Relaxed structures: R-3m B6As(10-11) on C2/m SrBi2O4(100)

2 cells of B6As(10-11) on 2 of SrBi2O4(100), with [1-210] along [001]; the film is strained by +0.0% and −1.5% in the plane and +0.5% along its normal. The learned potential PET-MAD placed the film on the substrate, for up to three pairs of terminations. DFT then relaxed up to 6 Å on each side of the interface, with the rest of the substrate held and the rest of the film rigid, and the same atoms of each slab alone.

The interface (16 As, 96 B, 16 Bi, 32 O and 8 Sr atoms), relaxed in r2SCAN+rVV10:
168
Lattice="0 6.0357 0 -8.6748 0 0 0 0 50.4" pbc="T T F"
Bi -6.505 3.102 6.514
Bi -2.168 3.102 6.514
O -8.671 3.734 6.811
O -4.334 3.734 6.811
O -6.504 5.21 6.858
O -2.167 5.21 6.858
Bi -4.338 5.894 6.939
Bi -0.001 5.894 6.939
O -6.504 2.382 8.408
O -2.166 2.382 8.408
O -4.337 5.843 8.953
O 0.001 5.843 8.953
Sr -8.674 3.428 9.572
Sr -4.336 3.428 9.572
Sr -6.505 0.557 10.094
Sr -2.167 0.557 10.094
O -6.506 4.189 10.722
O -2.169 4.189 10.722
O -4.337 1.597 11.262
O 0 1.597 11.262
Bi -6.506 4.112 12.737
Bi -2.169 4.112 12.737
O -6.506 0.244 12.889
O -2.169 0.244 12.889
O -4.337 4.797 12.883
O 0 4.797 12.883
Bi -4.337 0.891 13.176
Bi 0 0.891 13.176
Bi -4.337 3.786 16.065
Bi 0 3.786 16.065
O -6.506 4.433 16.351
O -2.169 4.433 16.351
O -4.337 5.916 16.357
O 0 5.916 16.357
Bi -6.506 0.565 16.504
Bi -2.169 0.565 16.504
O -4.337 3.08 17.979
O 0 3.08 17.979
O -6.501 0.517 18.524
O -2.183 0.531 18.526
Sr -6.54 4.092 19.18
Sr -2.136 4.156 19.202
Sr -4.352 1.135 19.513
Sr -8.67 1.208 19.66
O -4.383 4.75 20.209
O -8.604 4.91 20.157
O -1.511 2.638 21.169
O -7.173 2.483 21.272
O -2.008 5.583 21.874
O -4.274 1.144 21.954
Bi -0.077 4.262 22.074
Bi -4.339 4.997 22.228
O -6.535 5.588 22.224
Bi -2.176 1.453 22.805
Bi -6.532 1.471 23.025
O -8.602 0.808 24.008
As -4.221 0.667 25.141
As -1.821 3.735 25.061
B -0.272 0.74 25.375
B -5.656 3.706 25.823
B -2.148 0.702 25.926
B -3.859 3.707 25.881
B -1.139 2.127 26.194
B -4.903 2.264 26.216
B -4.913 5.144 26.227
B -1.116 5.34 26.168
B -8.098 1.671 26.803
B -8.091 5.774 26.792
B -6.64 2.751 26.935
B -6.633 4.681 26.931
B -3.626 2.745 27.34
B -3.621 4.671 27.34
B -2.359 1.616 27.399
B -2.353 5.809 27.39
B -0.785 2.084 27.928
B -0.778 5.351 27.916
B -5.21 2.32 27.97
B -5.206 5.098 27.974
B -8.498 0.7 28.291
B -6.092 3.712 28.625
B -4.356 3.708 28.567
B -1.581 0.696 28.735
As -0.813 3.718 29.038
As -5.219 0.692 29.08
As -7.386 0.695 29.971
As -3.022 3.713 30.035
B -2.192 0.695 30.381
B -6.529 3.713 30.381
B -3.972 0.697 30.64
B -8.31 3.714 30.64
B -3.056 2.069 31.099
B -7.383 2.341 31.097
B -7.393 5.086 31.099
B -3.045 5.358 31.097
B -1.527 1.633 31.886
B -5.861 2.772 31.888
B -5.864 4.651 31.886
B -1.523 5.79 31.888
B -4.537 1.633 32.037
B -0.194 2.77 32.036
B -0.2 4.651 32.037
B -4.531 5.788 32.036
B -3.014 2.066 32.826
B -7.339 2.338 32.825
B -7.351 5.083 32.826
B -3.001 5.356 32.825
B -2.09 0.693 33.285
B -6.427 3.711 33.285
B -3.871 0.692 33.541
B -8.209 3.71 33.541
As -7.356 0.693 33.924
As -3.018 3.711 33.924
As -0.873 0.695 34.867
As -5.211 3.712 34.867
B -4.363 0.695 35.249
B -0.026 3.713 35.249
B -6.143 0.697 35.509
B -1.806 3.714 35.509
B -5.227 2.069 35.968
B -0.879 2.341 35.966
B -0.89 5.086 35.968
B -5.216 5.358 35.966
B -3.698 1.633 36.755
B -8.032 2.772 36.757
B -8.035 4.651 36.755
B -3.694 5.79 36.757
B -6.709 1.633 36.905
B -2.365 2.77 36.905
B -2.371 4.651 36.905
B -6.702 5.788 36.905
B -5.185 2.066 37.695
B -0.835 2.338 37.694
B -0.848 5.083 37.695
B -5.172 5.356 37.694
B -4.261 0.693 38.154
B -8.598 3.711 38.154
B -6.043 0.692 38.41
B -1.705 3.71 38.41
As -0.852 0.693 38.793
As -5.19 3.711 38.793
As -3.041 0.695 39.719
As -7.379 3.713 39.719
B -6.545 0.694 40.143
B -2.207 3.712 40.143
B -8.313 0.694 40.37
B -3.975 3.712 40.37
B -7.401 2.083 40.833
B -3.062 2.325 40.834
B -3.063 5.101 40.833
B -7.399 5.343 40.834
B -5.882 1.643 41.642
B -1.542 2.765 41.641
B -1.544 4.661 41.642
B -5.879 5.782 41.641
B -0.222 1.676 41.729
B -4.56 2.727 41.73
B -4.559 4.694 41.729
B -0.222 5.745 41.73
B -7.374 2.155 42.597
B -3.036 2.252 42.598
B -3.036 5.173 42.597
B -7.374 5.27 42.598
B -6.549 0.695 42.942
B -2.212 3.713 42.942
B -8.214 0.695 43.004
B -3.876 3.713 43.004
As -2.974 0.692 43.911
As -7.311 3.71 43.911

The strained slab of R-3m B6As(10-11) alone (16 As and 96 B atoms), relaxed in r2SCAN+rVV10:
112
Lattice="0 6.0357 0 -8.6748 0 0 0 0 32" pbc="T T F"
As -4.197 0.669 6.505
As -1.815 3.686 6.493
B -0.407 0.668 7.329
B -2.184 0.669 7.444
B -5.622 3.687 7.361
B -3.833 3.686 7.398
B -1.159 2.134 7.722
B -4.881 2.224 7.71
B -4.881 5.149 7.709
B -1.159 5.239 7.722
B -8.078 1.665 8.387
B -8.079 5.708 8.388
B -6.613 2.724 8.468
B -6.613 4.649 8.468
B -2.373 1.592 8.939
B -3.629 2.726 8.86
B -3.629 4.646 8.86
B -2.373 5.781 8.939
B -0.792 2.063 9.481
B -5.199 2.295 9.49
B -5.199 5.078 9.489
B -0.793 5.31 9.481
B -8.505 0.669 9.866
B -4.354 3.687 10.094
B -6.085 3.687 10.154
B -1.584 0.669 10.265
As -5.206 0.668 10.607
As -0.829 3.686 10.601
As -7.368 0.669 11.52
As -3.041 3.687 11.576
B -2.189 0.668 11.921
B -6.526 3.686 11.921
B -3.969 0.67 12.181
B -8.307 3.688 12.181
B -3.053 2.042 12.639
B -7.38 2.314 12.638
B -7.39 5.06 12.639
B -3.042 5.332 12.638
B -1.524 1.607 13.427
B -5.858 2.746 13.429
B -5.861 4.625 13.427
B -1.52 5.764 13.429
B -4.534 1.607 13.577
B -0.191 2.744 13.577
B -0.197 4.625 13.577
B -4.528 5.762 13.577
B -3.011 2.039 14.367
B -7.335 2.312 14.366
B -7.348 5.057 14.367
B -2.998 5.33 14.366
B -2.087 0.667 14.826
B -6.424 3.684 14.826
B -3.868 0.666 15.082
B -8.206 3.684 15.082
As -7.353 0.667 15.465
As -3.015 3.685 15.465
As -0.87 0.668 16.408
As -5.208 3.686 16.408
B -4.36 0.668 16.79
B -0.023 3.686 16.79
B -6.14 0.67 17.05
B -1.803 3.688 17.05
B -5.224 2.042 17.508
B -0.876 2.314 17.507
B -0.887 5.06 17.508
B -5.213 5.332 17.507
B -3.695 1.607 18.296
B -8.029 2.746 18.298
B -8.032 4.625 18.296
B -3.691 5.764 18.298
B -6.706 1.607 18.446
B -2.362 2.744 18.445
B -2.368 4.625 18.446
B -6.699 5.762 18.445
B -5.182 2.039 19.236
B -0.832 2.312 19.235
B -0.845 5.057 19.236
B -5.169 5.33 19.235
B -4.258 0.667 19.695
B -8.595 3.684 19.695
B -6.039 0.666 19.951
B -1.702 3.684 19.951
As -0.849 0.667 20.334
As -5.186 3.685 20.334
As -3.038 0.669 21.26
As -7.376 3.687 21.26
B -6.541 0.668 21.684
B -2.204 3.686 21.684
B -8.31 0.668 21.911
B -3.972 3.686 21.911
B -7.397 2.057 22.374
B -3.058 2.299 22.375
B -3.06 5.075 22.374
B -7.396 5.316 22.375
B -5.878 1.617 23.183
B -1.539 2.739 23.182
B -1.541 4.635 23.183
B -5.876 5.756 23.182
B -0.219 1.65 23.27
B -4.557 2.701 23.27
B -4.556 4.668 23.27
B -0.219 5.719 23.27
B -7.371 2.129 24.138
B -3.033 2.226 24.139
B -3.033 5.146 24.138
B -7.371 5.244 24.139
B -8.21 0.669 24.545
B -6.546 0.669 24.483
B -3.873 3.686 24.545
B -2.209 3.687 24.483
As -2.97 0.666 25.452
As -7.308 3.684 25.452
